Relaxed structures from a DFT study of C on N's site at the I2 stacking fault on (0001) in InN (P63mc)

They can include metastable forms and reference structures, such as a clean host or a free molecule. Learned potentials proposed many of the starting structures, and made any amorphous part.

A guest at one site (CIn96N95, charge -1), relaxed in r2SCAN:
192
Lattice="10.6427 -6.1446 0 0 12.2892 0 -1.7738 -1.0241 22.9259" pbc="T T T"
N 5.323 -3.073 2.145
N 8.868 -3.071 2.143
N 0 -0.001 2.143
N 3.55 -0.001 2.142
N 7.097 -0.001 2.145
N 1.775 3.074 2.142
N 5.323 3.073 2.141
N 8.868 3.071 2.145
N 0.001 6.146 2.145
N 3.548 6.146 2.145
N 7.094 6.143 2.145
N 1.775 9.215 2.143
In 8.868 -5.119 2.841
In 3.548 -2.05 2.841
In 7.096 -2.048 2.847
In 1.775 1.024 2.839
In 5.323 1.025 2.841
In 8.869 1.024 2.847
In -0.001 4.097 2.841
In 3.55 4.097 2.841
In 7.095 4.096 2.847
In 1.774 7.169 2.847
In 5.322 7.168 2.847
In 0.001 10.239 2.841
N 8.866 -5.118 5.002
N 3.547 -2.053 5.002
N 7.095 -2.048 5.011
N 1.774 1.024 4.998
N 5.325 1.027 5.001
N 8.87 1.024 5.01
N -0.004 4.098 5.002
N 3.553 4.098 5.001
N 7.096 4.097 5.011
N 1.774 7.168 5.011
N 5.322 7.169 5.01
N 0.001 10.236 5.002
In 5.32 -3.071 5.713
In 8.87 -3.073 5.712
In -0.001 -0.001 5.7
In 3.55 -0.001 5.7
In 7.094 0.001 5.713
In 1.774 3.075 5.7
In 5.321 3.072 5.713
In 8.872 3.073 5.713
In 0 6.142 5.713
In 3.549 6.142 5.713
In 7.097 6.146 5.713
In 1.774 9.218 5.712
N -0.01 -0.006 7.847
N 3.559 -0.006 7.847
N 1.775 3.085 7.847
N 5.321 -3.073 7.875
N 8.87 -3.072 7.876
N 7.096 0.001 7.875
N 5.322 3.072 7.876
N 8.871 3.072 7.875
N 0 6.144 7.875
N 3.549 6.144 7.875
N 7.096 6.146 7.875
N 1.775 9.217 7.876
In 8.878 -5.123 8.583
In 3.546 -2.04 8.583
In 7.095 -2.048 8.577
In 1.775 1.024 8.593
In 5.314 1.022 8.583
In 8.87 1.024 8.578
In 0.007 4.09 8.583
In 3.542 4.091 8.583
In 7.096 4.097 8.578
In 1.774 7.168 8.577
In 5.322 7.169 8.578
In 0.003 10.249 8.583
N 7.086 -2.043 10.749
N 8.87 1.023 10.748
N 7.106 4.102 10.749
N 1.774 7.157 10.749
N 5.322 7.169 10.748
N 8.841 -5.112 10.753
N 3.555 -2.077 10.753
C 1.775 1.024 10.752
N 5.351 1.032 10.753
N -0.02 4.116 10.753
N 3.57 4.117 10.753
N -0.007 10.212 10.753
In 1.774 -1.012 11.448
In 5.307 -1.016 11.445
In 0.011 2.041 11.448
In 3.538 2.042 11.447
In 1.774 5.103 11.445
In 8.884 5.128 11.445
In 7.086 -4.089 11.451
In 8.858 -1.02 11.451
In 7.106 2.056 11.451
In 5.334 5.125 11.451
In 0.002 8.18 11.451
In 3.546 8.18 11.451
N 7.087 -4.091 13.63
N 5.317 -1.022 13.626
N 8.86 -1.021 13.63
N 7.104 2.054 13.63
N 1.774 5.115 13.626
N 5.331 5.124 13.63
N 8.874 5.122 13.626
N 0.001 8.182 13.63
N 3.547 8.182 13.63
N 1.774 -1.049 13.652
N -0.02 2.059 13.652
N 3.569 2.06 13.652
In 5.313 -3.07 14.32
In 8.859 -3.067 14.329
In 0.009 0.004 14.314
In 3.539 0.005 14.313
In 7.088 0.005 14.32
In 1.774 3.061 14.313
In 5.332 3.077 14.329
In 8.878 3.075 14.32
In -0.001 6.135 14.32
In 3.549 6.135 14.32
In 7.103 6.15 14.32
In 1.774 9.205 14.329
N 5.319 -3.072 16.493
N 8.863 -3.069 16.503
N 0 -0.001 16.493
N 3.548 -0.001 16.492
N 7.093 0.002 16.493
N 1.774 3.072 16.492
N 5.328 3.075 16.503
N 8.872 3.072 16.493
N -0.001 6.141 16.493
N 3.549 6.141 16.493
N 7.098 6.146 16.493
N 1.774 9.209 16.503
In 7.092 -4.096 17.183
In 1.774 -1.026 17.174
In 5.319 -1.023 17.179
In 8.866 -1.022 17.183
In -0.001 2.048 17.174
In 3.549 2.048 17.174
In 7.099 2.049 17.183
In 1.774 5.117 17.179
In 5.325 5.122 17.183
In 8.872 5.121 17.18
In 0 8.189 17.183
In 3.548 8.188 17.183
N 1.774 -1.025 19.349
N 0 2.048 19.348
N 3.549 2.048 19.348
N 7.094 -4.097 19.354
N 5.322 -1.025 19.351
N 8.869 -1.023 19.354
N 7.097 2.047 19.354
N 1.774 5.12 19.351
N 5.322 5.121 19.354
N 8.869 5.12 19.352
N 0 8.191 19.354
N 3.549 8.191 19.354
In 5.321 -3.072 20.043
In 8.87 -3.073 20.04
In 0.001 0 20.038
In 3.547 0 20.038
In 7.095 0 20.044
In 1.774 3.071 20.038
In 5.322 3.072 20.039
In 8.87 3.072 20.044
In 0.001 6.143 20.043
In 3.548 6.143 20.044
In 7.096 6.144 20.044
In 1.774 9.217 20.04
N 5.321 -3.072 22.211
N 8.869 -3.072 22.209
N 0.001 0 22.208
N 3.549 0 22.208
N 7.095 0 22.212
N 1.775 3.072 22.208
N 5.322 3.072 22.208
N 8.869 3.072 22.212
N 0.001 6.143 22.211
N 3.548 6.144 22.212
N 7.095 6.144 22.212
N 1.775 9.216 22.209
In 7.095 -4.096 22.904
In 1.775 -1.025 22.902
In 5.322 -1.024 22.906
In 8.869 -1.024 22.905
In 0.001 2.048 22.902
In 3.549 2.048 22.902
In 7.095 2.048 22.905
In 1.774 5.12 22.906
In 5.321 5.119 22.906
In 0.001 8.192 22.904
In 3.548 8.192 22.905
In -1.773 11.265 22.904

A guest at one site (CIn96N95, charge -1), relaxed in r2SCAN:
192
Lattice="10.6427 -6.1446 0 0 12.2892 0 -1.7738 -1.0241 22.9259" pbc="T T T"
N 5.322 -3.072 2.148
N 8.869 -3.072 2.148
N 0 0 2.149
N 3.549 0 2.145
N 7.096 0 2.146
N 1.774 3.073 2.145
N 5.322 3.073 2.143
N 8.869 3.073 2.144
N 0.001 6.145 2.148
N 3.548 6.145 2.146
N 7.096 6.144 2.144
N 1.774 9.217 2.148
In 8.868 -5.12 2.842
In 3.548 -2.048 2.841
In 7.096 -2.048 2.842
In 1.775 1.025 2.839
In 5.322 1.025 2.839
In 8.869 1.025 2.841
In 0 4.097 2.841
In 3.549 4.097 2.839
In 7.096 4.097 2.84
In 1.774 7.169 2.842
In 5.323 7.169 2.841
In 0 10.24 2.842
N 8.867 -5.119 5.007
N 3.548 -2.05 5.007
N 7.096 -2.05 5.007
N 1.773 1.024 5.005
N 5.323 1.024 5.004
N 8.871 1.025 5.006
N -0.001 4.098 5.007
N 3.548 4.098 5.004
N 7.097 4.098 5.006
N 1.773 7.17 5.007
N 5.324 7.17 5.006
N 0 10.239 5.007
In 5.322 -3.072 5.709
In 8.87 -3.072 5.709
In -0.002 -0.001 5.702
In 3.548 -0.001 5.702
In 7.098 -0.001 5.703
In 1.774 3.073 5.702
In 5.323 3.073 5.702
In 8.869 3.072 5.709
In 0.001 6.145 5.709
In 3.548 6.147 5.703
In 7.095 6.145 5.709
In 1.774 9.217 5.709
N 5.322 -3.071 7.873
N 8.871 -3.073 7.873
N -0.005 -0.003 7.862
N 3.548 -0.001 7.863
N 7.102 -0.003 7.863
N 1.773 3.074 7.863
N 5.323 3.073 7.863
N 8.868 3.072 7.873
N 0.002 6.144 7.873
N 7.094 6.144 7.873
N 3.548 6.152 7.863
N 1.774 9.219 7.873
In 8.87 -5.122 8.578
In 3.548 -2.045 8.579
In 7.097 -2.047 8.578
In 1.771 1.023 8.565
In 5.325 1.023 8.565
In 8.869 1.023 8.578
In 0.003 4.095 8.579
In 3.548 4.1 8.565
In 7.093 4.095 8.58
In 1.776 7.169 8.578
In 5.32 7.169 8.578
In -0.001 10.243 8.578
N 8.869 -5.121 10.746
N 3.548 -2.047 10.748
N 7.096 -2.048 10.746
N 1.763 1.018 10.717
N 5.333 1.018 10.717
N 8.87 1.024 10.746
N 0.001 4.096 10.748
N 3.548 4.109 10.717
N 7.094 4.096 10.748
N 1.774 7.169 10.746
N 5.322 7.17 10.746
N 0 10.241 10.746
In 7.095 -4.096 11.455
In 1.775 -1.015 11.459
In 5.321 -1.015 11.459
In 8.87 -1.024 11.456
In 0.008 2.045 11.459
In 3.548 2.048 11.469
In 7.088 2.045 11.46
In 1.781 5.115 11.46
In 5.314 5.116 11.46
In 8.869 5.12 11.457
In 0 8.193 11.455
In 3.548 8.194 11.456
N 7.095 -4.096 13.625
N 1.765 -1.053 13.629
N 5.33 -1.053 13.629
N 8.86 -1.019 13.628
C 3.548 2.048 13.628
N -0.03 2.055 13.629
N 7.125 2.055 13.629
N 1.754 5.142 13.629
N 5.342 5.143 13.629
N 8.878 5.125 13.629
N 0 8.192 13.625
N 3.547 8.182 13.628
In 5.32 -3.084 14.325
In 8.859 -3.066 14.325
In 0.014 0.008 14.321
In 3.547 0.011 14.317
In 7.081 0.008 14.321
In 1.783 3.066 14.317
In 5.312 3.067 14.317
In 8.879 3.078 14.325
In -0.011 6.149 14.325
In 3.547 6.128 14.321
In 7.105 6.15 14.325
In 1.774 9.205 14.325
N 5.322 -3.079 16.498
N 8.863 -3.07 16.498
N 0.001 0 16.496
N 3.547 -0.022 16.514
N 7.094 0 16.496
N 1.755 3.082 16.514
N 5.339 3.082 16.514
N 8.874 3.074 16.498
N -0.005 6.148 16.498
N 3.547 6.143 16.496
N 7.1 6.148 16.498
N 1.773 9.21 16.498
In 3.547 2.048 17.146
In 7.095 -4.097 17.187
In 1.774 -1.028 17.185
In 5.321 -1.028 17.184
In 8.866 -1.023 17.183
In -0.003 2.05 17.184
In 7.098 2.05 17.184
In 1.77 5.122 17.184
In 5.324 5.122 17.184
In 8.871 5.122 17.183
In 0 8.192 17.187
In 3.547 8.189 17.183
N 3.548 2.048 19.337
N 7.095 -4.097 19.36
N 1.77 -1.027 19.36
N 5.325 -1.027 19.359
N 8.869 -1.024 19.356
N -0.004 2.046 19.36
N 7.099 2.046 19.359
N 1.773 5.125 19.359
N 5.322 5.125 19.359
N 8.869 5.12 19.356
N 0 8.193 19.36
N 3.548 8.193 19.356
In 5.321 -3.073 20.045
In 8.869 -3.072 20.045
In -0.001 -0.001 20.045
In 3.548 0.004 20.03
In 7.096 -0.001 20.045
In 1.777 3.07 20.03
In 5.318 3.07 20.03
In 8.869 3.073 20.045
In -0.001 6.144 20.045
In 3.548 6.145 20.045
In 7.096 6.144 20.045
In 1.774 9.216 20.045
N 5.321 -3.073 22.216
N 8.868 -3.072 22.216
N 0 0 22.217
N 3.548 0 22.206
N 7.096 0 22.216
N 1.774 3.072 22.206
N 5.321 3.072 22.206
N 8.87 3.073 22.216
N -0.001 6.145 22.216
N 3.548 6.145 22.216
N 7.096 6.145 22.216
N 1.774 9.216 22.216
In 7.095 -4.096 22.906
In 1.776 -1.023 22.902
In 5.32 -1.023 22.902
In 8.869 -1.024 22.906
In 0.002 2.05 22.901
In 3.548 2.048 22.898
In 7.093 2.049 22.901
In 1.774 5.119 22.902
In 5.322 5.118 22.901
In 8.869 5.121 22.907
In 0 8.193 22.906
In 3.548 8.192 22.906

A guest at one site (CIn96N95, charge -1), relaxed in r2SCAN:
192
Lattice="10.6427 -6.1446 0 0 12.2892 0 -1.7738 -1.0241 22.9259" pbc="T T T"
N 5.321 -3.072 2.15
N 8.87 -3.067 2.139
N 0.001 0 2.131
N 3.553 -0.003 2.139
N 7.096 0 2.149
N 1.774 3.078 2.138
N 5.323 3.073 2.149
N 8.865 3.07 2.139
N 0.001 6.144 2.15
N 3.548 6.145 2.149
N 7.091 6.142 2.139
N 1.779 9.215 2.139
In 8.868 -5.12 2.833
In 1.776 1.025 2.833
In 0.001 10.24 2.833
In 3.546 -2.047 2.852
In 7.097 -2.049 2.851
In 5.32 1.024 2.851
In 8.87 1.026 2.851
In 0.001 4.094 2.852
In 3.547 4.096 2.851
In 7.098 4.098 2.852
In 1.774 7.17 2.851
In 5.323 7.168 2.851
N 8.861 -5.115 4.978
N 3.542 -2.044 5.016
N 7.094 -2.048 5.013
N 1.783 1.029 4.978
N 5.323 1.026 5.013
N 8.87 1.022 5.013
N 0.001 4.089 5.016
N 3.55 4.097 5.013
N 7.102 4.1 5.016
N 1.774 7.167 5.013
N 5.321 7.17 5.013
N 0.001 10.231 4.978
In 5.317 -3.069 5.712
In 8.867 -3.085 5.717
In 0.001 0 5.728
In 3.539 0.009 5.717
In 7.096 0 5.714
In 1.777 3.06 5.717
In 5.327 3.076 5.712
In 8.882 3.076 5.717
In 0.001 6.139 5.712
In 3.548 6.145 5.714
In 7.106 6.154 5.717
In 1.762 9.221 5.717
N 5.309 -3.065 7.878
N 8.846 -3.055 7.881
C 0.001 0 7.885
N 3.577 0.012 7.881
N 7.096 0 7.878
N 8.866 3.042 7.881
N 1.799 3.091 7.881
N 5.335 3.08 7.878
N 0.001 6.13 7.878
N 3.548 6.145 7.878
N 7.068 6.157 7.881
N 1.778 9.188 7.881
In 8.881 -5.128 8.577
In 3.53 -2.037 8.564
In 7.083 -2.044 8.574
In 1.763 1.018 8.577
In 5.333 1.034 8.574
In 8.872 1.01 8.574
In 0.001 4.075 8.564
In 3.562 4.101 8.574
In 7.114 4.107 8.564
In 1.771 7.155 8.574
In 5.311 7.178 8.574
In 0 10.254 8.577
N 3.542 -2.045 10.746
N 0 4.089 10.746
N 7.102 4.1 10.746
N 8.848 -5.108 10.778
N 7.086 -2.044 10.753
N 1.795 1.036 10.778
N 5.331 1.031 10.753
N 8.871 1.013 10.753
N 3.558 4.101 10.753
N 1.773 7.158 10.752
N 5.313 7.176 10.753
N 0 10.217 10.778
In 1.765 -1.019 11.443
In 5.313 -1.018 11.444
In 8.869 -1.034 11.444
In 0.001 2.038 11.443
In 7.105 2.053 11.444
In 1.775 5.11 11.444
In 5.33 5.126 11.444
In 8.878 5.125 11.444
In 3.539 8.197 11.444
In 7.085 -4.09 11.456
In 3.559 2.054 11.456
In 0 8.181 11.456
N 7.087 -4.092 13.637
N 1.774 -1.024 13.628
N 5.319 -1.021 13.623
N 8.868 -1.028 13.624
N 0 2.049 13.628
N 7.099 2.049 13.624
N 3.556 2.053 13.636
N 1.775 5.117 13.623
N 5.324 5.123 13.624
N 8.869 5.12 13.629
N 0 8.183 13.637
N 3.544 8.194 13.624
In 5.315 -3.068 14.321
In 8.868 -3.075 14.319
In 0 0 14.319
In 3.546 0.002 14.319
In 7.095 0 14.315
In 1.775 3.069 14.319
In 5.328 3.076 14.322
In 8.872 3.073 14.32
In 0 6.137 14.321
In 3.548 6.144 14.315
In 7.097 6.147 14.32
In 1.771 9.218 14.319
N 5.319 -3.071 16.492
N 8.869 -3.073 16.491
N 0 0 16.491
N 3.548 0 16.49
N 7.095 0 16.486
N 1.774 3.072 16.49
N 5.324 3.074 16.492
N 8.87 3.072 16.491
N 0 6.141 16.492
N 3.547 6.144 16.486
N 7.095 6.145 16.491
N 1.773 9.217 16.491
In 7.094 -4.095 17.179
In 1.774 -1.024 17.18
In 5.321 -1.023 17.181
In 8.868 -1.025 17.18
In 0 2.049 17.18
In 3.549 2.049 17.178
In 7.097 2.047 17.181
In 1.775 5.12 17.181
In 5.321 5.122 17.181
In 8.869 5.12 17.18
In 0 8.191 17.179
In 3.547 8.192 17.18
N 7.094 -4.095 19.348
N 1.775 -1.024 19.348
N 5.322 -1.024 19.349
N 8.869 -1.023 19.348
N 0.001 2.049 19.348
N 3.548 2.048 19.347
N 7.095 2.047 19.349
N 1.775 5.12 19.349
N 5.32 5.121 19.349
N 8.869 5.12 19.349
N 0.001 8.191 19.348
N 3.548 8.192 19.348
In 5.32 -3.072 20.043
In 8.869 -3.072 20.041
In 0.001 0.001 20.041
In 3.549 0.001 20.043
In 7.095 -0.001 20.045
In 1.775 3.073 20.043
In 5.321 3.072 20.041
In 8.87 3.071 20.041
In 0 6.143 20.043
In 3.547 6.145 20.045
In 7.095 6.146 20.041
In 1.774 9.216 20.041
N 5.319 -3.071 22.209
N 8.869 -3.071 22.206
N 0.002 0.001 22.206
N 3.55 0.002 22.209
N 7.096 -0.002 22.21
N 1.776 3.073 22.209
N 5.32 3.072 22.206
N 8.869 3.07 22.206
N 0 6.142 22.209
N 3.546 6.146 22.21
N 7.093 6.146 22.206
N 1.775 9.216 22.206
In 3.547 -4.096 22.911
In 7.095 -4.094 22.904
In 1.776 -1.025 22.904
In 5.322 -1.024 22.911
In 3.549 2.049 22.911
In 7.094 2.047 22.904
In 0 2.051 22.904
In -1.773 5.12 22.911
In 1.774 5.12 22.911
In 5.32 5.119 22.904
In 8.869 5.121 22.898
In 0.002 8.191 22.904

A guest at one site (CIn96N95, charge -1), relaxed in r2SCAN:
192
Lattice="10.6427 -6.1446 0 0 12.2892 0 -1.7738 -1.0241 22.9259" pbc="T T T"
N 0.001 0 2.143
N 3.549 0 2.143
N 1.775 3.072 2.143
N 5.324 -3.073 2.153
N 8.87 -3.072 2.154
N 7.097 -0.001 2.152
N 5.322 3.072 2.153
N 8.869 3.072 2.153
N 0.001 6.146 2.153
N 3.548 6.146 2.152
N 7.095 6.144 2.153
N 1.775 9.216 2.154
In 8.871 -5.122 2.838
In 3.549 -2.046 2.839
In 7.096 -2.048 2.844
In 1.775 1.024 2.834
In 5.321 1.023 2.838
In 8.869 1.024 2.843
In 0.003 4.096 2.838
In 3.547 4.096 2.838
In 7.095 4.096 2.844
In 1.775 7.169 2.844
In 5.322 7.168 2.843
In 0.001 10.243 2.838
N 8.87 -5.12 5.007
N 3.55 -2.048 5.008
N 7.096 -2.047 5.011
N 1.776 1.025 5.004
N 5.323 1.023 5.007
N 8.869 1.023 5.011
N 0.002 4.098 5.008
N 3.548 4.097 5.007
N 7.095 4.096 5.012
N 1.776 7.168 5.011
N 5.321 7.168 5.011
N 0.001 10.241 5.007
In 5.323 -3.073 5.705
In 8.871 -3.072 5.702
In 0.002 0 5.699
In 3.549 0 5.701
In 7.096 0 5.708
In 1.775 3.073 5.701
In 5.32 3.071 5.703
In 8.87 3.072 5.703
In 0.001 6.146 5.705
In 3.549 6.144 5.708
In 7.096 6.145 5.703
In 1.776 9.217 5.702
N 5.326 -3.075 7.87
N 8.871 -3.07 7.867
N 0.001 0 7.864
N 3.55 -0.001 7.866
N 7.096 0 7.874
N 1.775 3.074 7.866
N 5.318 3.07 7.869
N 8.868 3.072 7.868
N 0.001 6.149 7.869
N 3.549 6.144 7.874
N 7.095 6.143 7.868
N 1.777 9.216 7.867
In 8.869 -5.12 8.564
In 3.552 -2.05 8.567
In 7.098 -2.049 8.576
In 1.776 1.025 8.565
In 5.321 1.023 8.576
In 8.87 1.026 8.576
In 0.001 4.1 8.567
In 3.547 4.095 8.576
In 7.092 4.094 8.567
In 1.775 7.17 8.576
In 5.324 7.168 8.576
In 0.001 10.24 8.565
N 8.868 -5.12 10.729
N 3.555 -2.052 10.732
N 7.098 -2.05 10.745
N 1.776 1.025 10.729
N 5.32 1.022 10.746
N 8.87 1.026 10.746
N 0.001 4.104 10.732
N 3.546 4.095 10.746
N 7.089 4.092 10.732
N 1.775 7.171 10.745
N 5.324 7.167 10.746
N 0.001 10.239 10.729
In 1.777 -1.026 11.437
In 0.001 2.051 11.437
In 8.867 5.119 11.437
In 7.101 -4.099 11.457
In 5.322 -1.027 11.455
In 8.872 -1.023 11.455
In 3.543 2.045 11.457
In 7.094 2.049 11.455
In 1.772 5.121 11.455
In 5.322 5.118 11.455
In 0.001 8.198 11.457
In 3.55 8.194 11.455
N 7.102 -4.101 13.626
N 1.783 -1.03 13.587
N 5.323 -1.028 13.623
N 8.871 -1.022 13.624
N 3.541 2.044 13.627
N 7.092 2.048 13.623
N 0 2.058 13.587
N 1.772 5.123 13.623
N 5.32 5.117 13.624
N 8.86 5.115 13.586
N 0 8.2 13.626
N 3.551 8.193 13.623
In 5.328 -3.076 14.33
In 8.882 -3.077 14.333
In 0 -0.001 14.342
In 3.538 -0.01 14.333
In 7.096 -0.001 14.329
In 1.761 3.068 14.333
In 5.315 3.068 14.33
In 8.866 3.085 14.332
In 3.548 6.144 14.329
In 7.105 6.135 14.333
In 0 6.151 14.33
In 1.777 9.229 14.333
N 5.333 -3.08 16.497
N 8.864 -3.043 16.497
C 0 -0.001 16.499
N 3.576 -0.012 16.497
N 7.095 -0.001 16.493
N 1.779 3.102 16.497
N 5.31 3.065 16.497
N 8.845 3.052 16.497
N 3.548 6.144 16.493
N 7.067 6.133 16.497
N 0 6.158 16.497
N 1.797 9.197 16.497
In 7.113 -4.107 17.179
In 1.763 -1.018 17.186
In 5.332 -1.032 17.188
In 8.871 -1.012 17.188
In 0.001 2.035 17.186
In 3.53 2.037 17.179
In 7.083 2.042 17.188
In 1.773 5.133 17.188
In 5.311 5.112 17.188
In 8.88 5.126 17.186
In 0 8.213 17.18
In 3.56 8.187 17.188
N 7.098 -4.098 19.356
N 1.792 -1.035 19.381
N 5.328 -1.027 19.361
N 8.869 -1.018 19.361
N 3.546 2.047 19.356
N 7.09 2.044 19.361
N 0 2.069 19.381
N 1.775 5.126 19.361
N 5.316 5.117 19.361
N 8.851 5.109 19.382
N 0 8.195 19.356
N 3.553 8.189 19.361
In 5.325 -3.075 20.045
In 8.869 -3.069 20.048
In 0 -0.001 20.013
In 3.552 -0.002 20.048
In 7.096 0 20.05
In 1.775 3.076 20.047
In 5.318 3.07 20.045
In 8.866 3.069 20.048
In 0 6.148 20.045
In 3.548 6.144 20.05
In 7.092 6.142 20.048
In 1.777 9.214 20.048
N 5.322 -3.073 22.218
N 8.865 -3.07 22.223
N 0.001 0 22.203
N 3.553 0.002 22.223
N 7.096 0 22.222
N 1.779 3.075 22.223
N 5.322 3.072 22.219
N 8.869 3.067 22.223
N 0.001 6.144 22.218
N 3.548 6.144 22.222
N 7.091 6.146 22.223
N 1.775 9.211 22.223
In 3.549 -4.097 22.908
In 7.095 -4.096 22.908
In -1.771 -1.023 22.893
In 1.772 -1.023 22.893
In 5.323 -1.025 22.908
In 0.001 2.045 22.893
In 3.549 2.048 22.908
In 7.095 2.048 22.908
In -1.773 5.121 22.908
In 1.774 5.121 22.907
In 5.321 5.119 22.908
In 0.001 8.191 22.908

A guest at one site (CIn96N95, charge -1), relaxed in r2SCAN:
192
Lattice="10.6427 -6.1446 0 0 12.2892 0 -1.7738 -1.0241 22.9259" pbc="T T T"
In 0 0.001 0.005
N 5.309 -3.065 2.157
N 8.845 -3.052 2.158
C 0 0.001 2.162
N 3.576 0.011 2.159
N 7.095 0.001 2.154
N 8.863 3.043 2.158
N 1.797 3.093 2.159
N 5.332 3.08 2.157
N -0.001 6.132 2.157
N 3.547 6.146 2.154
N 7.066 6.156 2.158
N 1.778 9.188 2.158
In 8.879 -5.126 2.847
In 3.53 -2.037 2.84
In 7.083 -2.042 2.848
In 1.763 1.019 2.847
In 5.332 1.033 2.848
In 8.87 1.012 2.848
In -0.001 4.077 2.84
In 3.559 4.103 2.848
In 7.112 4.107 2.84
In 1.771 7.157 2.848
In 5.31 7.177 2.848
In -0.001 10.254 2.847
N 8.85 -5.11 5.042
N 3.545 -2.047 5.017
N 7.089 -2.044 5.021
N 1.792 1.035 5.043
N 5.327 1.027 5.022
N 8.868 1.018 5.022
N -0.001 4.095 5.017
N 3.552 4.101 5.022
N 7.096 4.098 5.017
N 1.774 7.163 5.021
N 5.315 7.172 5.022
N -0.001 10.22 5.042
In 5.317 -3.07 5.706
In 8.865 -3.069 5.708
In 0 0 5.673
In 3.551 0.002 5.708
In 7.095 0 5.71
In 1.777 3.076 5.708
In 5.324 3.075 5.706
In 8.867 3.069 5.708
In -0.001 6.141 5.706
In 3.547 6.145 5.71
In 7.091 6.146 5.708
In 1.774 9.213 5.708
N 5.322 -3.072 7.879
N 8.868 -3.067 7.882
N 0 0 7.862
N 3.552 -0.002 7.882
N 7.095 0 7.882
N 1.774 3.078 7.882
N 5.321 3.073 7.879
N 8.864 3.07 7.883
N 0 6.146 7.879
N 3.547 6.145 7.882
N 7.09 6.143 7.883
N 1.778 9.215 7.882
In 8.871 -5.122 8.556
In 3.548 -2.048 8.572
In 7.094 -2.048 8.571
In 1.771 1.023 8.556
In 5.321 1.025 8.571
In 8.869 1.024 8.571
In 0 4.098 8.572
In 3.548 4.097 8.571
In 7.094 4.096 8.572
In 1.773 7.169 8.571
In 5.321 7.169 8.571
In 0 10.245 8.556
N 8.869 -5.12 10.738
N 3.548 -2.048 10.748
N 7.094 -2.047 10.747
N 1.773 1.025 10.737
N 5.321 1.025 10.747
N 8.869 1.025 10.747
N 0 4.098 10.748
N 3.548 4.097 10.747
N 7.094 4.097 10.749
N 1.774 7.169 10.747
N 5.321 7.17 10.747
N 0 10.242 10.738
In 7.097 -4.096 11.443
In 1.773 -1.022 11.44
In 5.321 -1.023 11.447
In 8.869 -1.023 11.447
In 0 2.048 11.441
In 3.545 2.048 11.443
In 7.095 2.049 11.447
In 1.774 5.121 11.447
In 5.321 5.122 11.447
In 8.87 5.122 11.441
In 0 8.196 11.443
In 3.547 8.193 11.447
N 7.095 -4.094 13.618
N 1.774 -1.022 13.616
N 5.321 -1.022 13.621
N 8.869 -1.022 13.62
N 3.546 2.049 13.617
N 7.094 2.049 13.621
N 0 2.05 13.616
N 1.774 5.122 13.621
N 5.32 5.122 13.621
N 8.869 5.122 13.616
N 0 8.194 13.618
N 3.548 8.194 13.62
In 5.321 -3.071 14.321
In 8.87 -3.07 14.318
In 0.001 0.002 14.316
In 3.547 0.002 14.32
In 7.095 0.001 14.322
In 1.774 3.074 14.32
In 5.319 3.073 14.318
In 8.869 3.074 14.317
In 0 6.146 14.321
In 3.546 6.147 14.322
In 7.095 6.146 14.317
In 1.774 9.219 14.318
N 5.319 -3.069 16.486
N 8.869 -3.069 16.482
N 0.002 0.003 16.481
N 3.549 0.003 16.485
N 7.095 0 16.487
N 1.776 3.075 16.485
N 5.319 3.073 16.482
N 8.869 3.072 16.482
N 0 6.145 16.486
N 3.545 6.148 16.487
N 7.093 6.148 16.482
N 1.775 9.219 16.482
In 7.095 -4.092 17.181
In 1.776 -1.023 17.181
In 5.321 -1.022 17.188
In 8.869 -1.023 17.188
In 7.093 2.049 17.181
In 0 2.052 17.181
In 3.548 2.05 17.188
In 1.773 5.122 17.188
In 5.319 5.121 17.181
In 8.869 5.123 17.175
In 0.002 8.194 17.181
In 3.547 8.196 17.188
N 7.095 -4.089 19.341
N 1.778 -1.025 19.341
N 7.09 2.048 19.341
N 0 2.056 19.341
N 5.317 5.12 19.341
N 8.869 5.123 19.333
N 0.005 8.193 19.341
N 5.321 -1.022 19.352
N 8.869 -1.023 19.352
N 3.548 2.05 19.352
N 1.773 5.122 19.352
N 3.547 8.195 19.352
In 0.001 0.003 20.036
In 8.869 3.073 20.036
In 7.094 6.147 20.036
In 5.322 -3.071 20.053
In 8.869 -3.073 20.054
In 3.546 0.001 20.054
In 7.095 0.004 20.053
In 1.772 3.073 20.054
In 5.323 3.076 20.054
In -0.001 6.148 20.053
In 3.549 6.146 20.053
In 1.771 9.22 20.054
N 5.319 -3.071 22.216
N 8.869 -3.077 22.218
N 0.008 0.007 22.181
N 3.548 0.003 22.216
N 7.096 0 22.216
N 1.775 3.074 22.216
N 5.326 3.077 22.218
N 8.868 3.063 22.181
N -0.001 6.145 22.216
N 3.546 6.148 22.216
N 7.086 6.151 22.181
N 1.768 9.222 22.218
In 3.542 -4.092 22.916
In 7.092 -4.108 22.92
In 1.764 -1.014 22.92
In 5.321 -1.023 22.916
In 8.869 -1.028 22.916
In 0.002 2.037 22.92
In 3.552 2.053 22.916
In 7.107 2.054 22.92
In 1.773 5.122 22.916
In 5.331 5.13 22.92
In -0.013 8.199 22.92
